Relaxed crystal structures

GdIn2O4 (R-3m), relaxed in r2SCAN:
{"group": "R-3m", "cell": {"a": 3.68, "c": 27.355}, "sites": [["Gd", "3a", 0, 0, 0], ["In", "6c", 0, 0, 0.2171], ["O", "6c", 0, 0, 0.1265], ["O", "6c", 0, 0, 0.2959]]}

GdIn2O4 (R-3m), relaxed in r2SCAN:
{"group": "R-3m", "cell": {"a": 3.576, "c": 56.664}, "sites": [["In", "3a", 0, 0, 0], ["In", "3b", 0, 0, 0.5], ["In", "6c", 0, 0, 0.3878], ["Gd", "6c", 0, 0, 0.1105], ["O", "6c", 0, 0, 0.35], ["O", "6c", 0, 0, 0.0549], ["O", "6c", 0, 0, 0.4254], ["O", "6c", 0, 0, 0.2031]]}

GdIn2O4 (P63cm), relaxed in r2SCAN:
{"group": "P6_3cm", "cell": {"a": 6.095, "c": 12.728}, "sites": [["In", "2a", 0, 0, 0.275], ["Gd", "4b", "1/3", "2/3", 0.2517], ["In", "6c", 0.3017, 0, 0.0157], ["O", "6c", 0.3027, 0, 0.1851], ["O", "6c", 0.6723, 0, 0.3492], ["O", "4b", "1/3", "2/3", 0.0372]]}

GdIn2O4 (C2/m), relaxed in r2SCAN:
{"group": "C2/m", "cell": {"a": 14.542, "b": 3.361, "c": 8.235, "beta": 99.88}, "sites": [["Gd", "4i", 0.1334, 0.5, 0.4889], ["In", "4i", 0.2011, 0.5, 0.1414], ["In", "4i", 0.4754, 0.5, 0.1609], ["O", "4i", 0.1278, 0, 0.277], ["O", "4i", 0.3268, 0.5, 0.0303], ["O", "4i", 0.2865, 0.5, 0.3755], ["O", "4i", 0.469, 0, 0.3227]]}

InO (Fm-3m), no spin, relaxed in r2SCAN:
{"group": "Fm-3m", "cell": {"a": 10.084}, "sites": [["In", "4a", 0, 0, 0], ["In", "4b", 0.5, 0.5, 0.5], ["In", "24d", 0, 0.25, 0.25], ["O", "32f", 0.1358, 0.1358, 0.1358]]}

GdIn2O4 (P21/m), relaxed in r2SCAN:
{"group": "P2_1/m", "cell": {"a": 6.269, "b": 3.609, "c": 46.345, "beta": 90.2}, "sites": [["Gd", "2e", 0.2459, 0.25, 0.0052], ["In", "2e", 0.2564, 0.25, 0.1374], ["Gd", "2e", 0.2543, 0.25, 0.2727], ["In", "2e", 0.262, 0.25, 0.4039], ["Gd", "2e", 0.252, 0.25, 0.8703], ["Gd", "2e", 0.24, 0.25, 0.7369], ["Gd", "2e", 0.2419, 0.25, 0.6012], ["In", "2e", 0.5914, 0.25, 0.0666], ["O", "2e", 0.6068, 0.25, 0.0213], ["O", "2e", 0.5533, 0.25, 0.1123], ["O", "2e", 0.2588, 0.25, 0.0601], ["In", "2e", 0.9211, 0.25, 0.1996], ["O", "2e", 0.9189, 0.25, 0.154], ["O", "2e", 0.944, 0.25, 0.2453], ["O", "2e", 0.2524, 0.25, 0.197], ["In", "2e", 0.5973, 0.25, 0.3352], ["O", "2e", 0.6138, 0.25, 0.2901], ["O", "2e", 0.5634, 0.25, 0.3813], ["O", "2e", 0.2652, 0.25, 0.3287], ["In", "2e", 0.906, 0.25, 0.9316], ["O", "2e", 0.9432, 0.25, 0.9769], ["O", "2e", 0.8848, 0.25, 0.8865], ["O", "2e", 0.2409, 0.25, 0.9248], ["In", "2e", 0.5855, 0.25, 0.7985], ["O", "2e", 0.577, 0.25, 0.8441], ["O", "2e", 0.5941, 0.25, 0.7526], ["O", "2e", 0.2494, 0.25, 0.7943], ["In", "2e", 0.9019, 0.25, 0.6639], ["O", "2e", 0.9353, 0.25, 0.709], ["O", "2e", 0.8772, 0.25, 0.6189], ["O", "2e", 0.2358, 0.25, 0.6558], ["O", "2e", 0.9364, 0.25, 0.4221], ["O", "2e", 0.5811, 0.25, 0.5743], ["In", "2e", 0.9357, 0.25, 0.4699], ["In", "2e", 0.5945, 0.25, 0.5273]]}

GdIn2O4 (P-3m1), relaxed in r2SCAN:
{"group": "P-3m1", "cell": {"a": 3.633, "c": 100.701}, "sites": [["Gd", "1a", 0, 0, 0], ["Gd", "2c", 0, 0, 0.0622], ["Gd", "2c", 0, 0, 0.1245], ["Gd", "2c", 0, 0, 0.1867], ["Gd", "2c", 0, 0, 0.249], ["Gd", "2c", 0, 0, 0.3112], ["In", "2c", 0, 0, 0.3724], ["In", "2c", 0, 0, 0.4324], ["In", "2d", "1/3", "2/3", 0.0311], ["O", "2c", 0, 0, 0.0311], ["O", "2d", "1/3", "2/3", 0.0101], ["O", "2d", "1/3", "2/3", 0.0521], ["In", "2d", "2/3", "1/3", 0.0934], ["O", "2c", 0, 0, 0.0934], ["O", "2d", "2/3", "1/3", 0.0724], ["O", "2d", "2/3", "1/3", 0.1144], ["In", "2d", "1/3", "2/3", 0.1556], ["O", "2c", 0, 0, 0.1556], ["O", "2d", "1/3", "2/3", 0.1346], ["O", "2d", "1/3", "2/3", 0.1766], ["In", "2d", "2/3", "1/3", 0.2179], ["O", "2c", 0, 0, 0.2179], ["O", "2d", "2/3", "1/3", 0.1969], ["O", "2d", "2/3", "1/3", 0.2389], ["In", "2d", "1/3", "2/3", 0.2801], ["O", "2c", 0, 0, 0.2801], ["O", "2d", "1/3", "2/3", 0.2591], ["O", "2d", "1/3", "2/3", 0.3011], ["In", "2d", "2/3", "1/3", 0.3424], ["O", "2c", 0, 0, 0.3422], ["O", "2d", "2/3", "1/3", 0.3213], ["O", "2d", "2/3", "1/3", 0.3635], ["In", "2d", "1/3", "2/3", 0.4028], ["O", "2c", 0, 0, 0.4039], ["O", "2d", "1/3", "2/3", 0.3818], ["O", "2d", "1/3", "2/3", 0.4242], ["O", "2d", "2/3", "1/3", 0.4425], ["In", "2d", "2/3", "1/3", 0.4638], ["In", "2d", "1/3", "2/3", 0.4876]]}

GdIn2O4 (Cm), relaxed in r2SCAN:
{"group": "Cm", "cell": {"a": 6.327, "b": 10.967, "c": 27.046, "beta": 85.55}, "sites": [["Gd", "2a", 0.9965, 0, 0.011], ["Gd", "2a", 0.92, 0, 0.2411], ["Gd", "2a", 0.0725, 0, 0.7816], ["Gd", "4b", 0.0022, 0.3333, 0.994], ["Gd", "4b", 0.9258, 0.3333, 0.2237], ["Gd", "4b", 0.0787, 0.3333, 0.764], ["In", "2a", 0.295, 0, 0.1162], ["In", "4b", 0.7949, 0.1667, 0.1162], ["O", "2a", 0.2414, 0, 0.1941], ["O", "4b", 0.7829, 0.1527, 0.1942], ["O", "2a", 0.3488, 0, 0.039], ["O", "4b", 0.8065, 0.1808, 0.039], ["O", "2a", 0.9659, 0, 0.1027], ["O", "4b", 0.9575, 0.3333, 0.1282], ["In", "2a", 0.5494, 0, 0.3462], ["In", "4b", 0.055, 0.1661, 0.3461], ["O", "2a", 0.542, 0, 0.4248], ["O", "4b", 0.0187, 0.148, 0.4247], ["O", "2a", 0.548, 0, 0.269], ["O", "4b", 0.0924, 0.1804, 0.2688], ["O", "2a", 0.8882, 0, 0.3334], ["O", "4b", 0.8837, 0.3312, 0.359], ["In", "2a", 0.7041, 0, 0.8863], ["In", "4b", 0.2048, 0.1669, 0.8863], ["O", "2a", 0.706, 0, 0.9643], ["O", "4b", 0.165, 0.153, 0.9642], ["O", "2a", 0.701, 0, 0.8091], ["O", "4b", 0.2448, 0.1813, 0.8091], ["O", "2a", 0.0425, 0, 0.8729], ["O", "4b", 0.0341, 0.3333, 0.8983], ["In", "2a", 0.4454, 0, 0.6567], ["In", "4b", 0.9473, 0.1671, 0.6564], ["O", "2a", 0.3914, 0, 0.7344], ["O", "4b", 0.9369, 0.1519, 0.7342], ["O", "2a", 0.5178, 0, 0.5795], ["O", "4b", 0.9439, 0.199, 0.5797], ["O", "2a", 0.1172, 0, 0.6386], ["O", "4b", 0.11, 0.3339, 0.669], ["In", "2a", 0.8427, 0, 0.4624], ["In", "4b", 0.8511, 0.3316, 0.4512], ["In", "2a", 0.1608, 0, 0.5513], ["In", "4b", 0.1528, 0.3327, 0.5419]]}

GdIn2O4 (P21/m), relaxed in r2SCAN:
{"group": "P2_1/m", "cell": {"a": 6.339, "b": 3.648, "c": 27.102, "beta": 94.3}, "sites": [["Gd", "2e", 0.1752, 0.25, 0.279], ["Gd", "2e", 0.2568, 0.25, 0.5084], ["Gd", "2e", 0.3231, 0.25, 0.7377], ["In", "2e", 0.1093, 0.25, 0.0499], ["In", "2e", 0.3968, 0.25, 0.9588], ["In", "2e", 0.5521, 0.25, 0.3838], ["In", "2e", 0.6997, 0.25, 0.8434], ["In", "2e", 0.8033, 0.25, 0.155], ["In", "2e", 0.9469, 0.25, 0.6131], ["O", "2e", 0.0023, 0.25, 0.6907], ["O", "2e", 0.1317, 0.25, 0.1435], ["O", "2e", 0.2154, 0.25, 0.3739], ["O", "2e", 0.2775, 0.25, 0.6034], ["O", "2e", 0.3629, 0.25, 0.8339], ["O", "2e", 0.5417, 0.25, 0.3063], ["O", "2e", 0.5467, 0.25, 0.4613], ["O", "2e", 0.6891, 0.25, 0.7655], ["O", "2e", 0.6994, 0.25, 0.9225], ["O", "2e", 0.7605, 0.25, 0.077], ["O", "2e", 0.8547, 0.25, 0.2322], ["O", "2e", 0.9076, 0.25, 0.5358]]}

GdIn2O4 (P31m), relaxed in r2SCAN:
{"group": "P31m", "cell": {"a": 6.307, "c": 27.262}, "sites": [["Gd", "1a", 0, 0, 0.011], ["Gd", "1a", 0, 0, 0.2391], ["Gd", "1a", 0, 0, 0.7825], ["Gd", "2b", "1/3", "2/3", 0.9938], ["Gd", "2b", "1/3", "2/3", 0.2217], ["Gd", "2b", "1/3", "2/3", 0.7661], ["In", "3c", 0.3335, 0, 0.1152], ["O", "3c", 0.3049, 0, 0.1925], ["O", "3c", 0.3623, 0, 0.039], ["O", "1a", 0, 0, 0.102], ["O", "2b", "1/3", "2/3", 0.1277], ["In", "3c", 0.6659, 0, 0.3432], ["O", "3c", 0.6973, 0, 0.421], ["O", "3c", 0.6368, 0, 0.267], ["O", "1a", 0, 0, 0.33], ["O", "2b", "1/3", "2/3", 0.3569], ["In", "3c", 0.6667, 0, 0.8872], ["O", "3c", 0.6947, 0, 0.9645], ["O", "3c", 0.639, 0, 0.811], ["O", "1a", 0, 0, 0.8739], ["O", "2b", "1/3", "2/3", 0.8996], ["In", "3c", 0.3298, 0, 0.659], ["O", "3c", 0.3089, 0, 0.7367], ["O", "3c", 0.3544, 0, 0.5804], ["O", "1a", 0, 0, 0.6496], ["O", "2b", "1/3", "2/3", 0.6694], ["In", "1a", 0, 0, 0.4606], ["In", "2b", "1/3", "2/3", 0.4479], ["In", "3c", 0.6703, 0, 0.5451]]}

GdIn2O4 (R3m), relaxed in r2SCAN:
{"group": "R3m", "cell": {"a": 3.688, "c": 54.028}, "sites": [["Gd", "3a", 0, 0, 0], ["Gd", "3a", 0, 0, 0.1141], ["In", "3a", 0, 0, 0.2258], ["In", "3a", 0, 0, 0.2784], ["In", "3a", 0, 0, 0.5068], ["In", "3a", 0, 0, 0.726], ["O", "3a", 0, 0, 0.0647], ["O", "3a", 0, 0, 0.1787], ["O", "3a", 0, 0, 0.318], ["O", "3a", 0, 0, 0.4689], ["O", "3a", 0, 0, 0.5464], ["O", "3a", 0, 0, 0.6881], ["O", "3a", 0, 0, 0.7656], ["O", "3a", 0, 0, 0.9519]]}
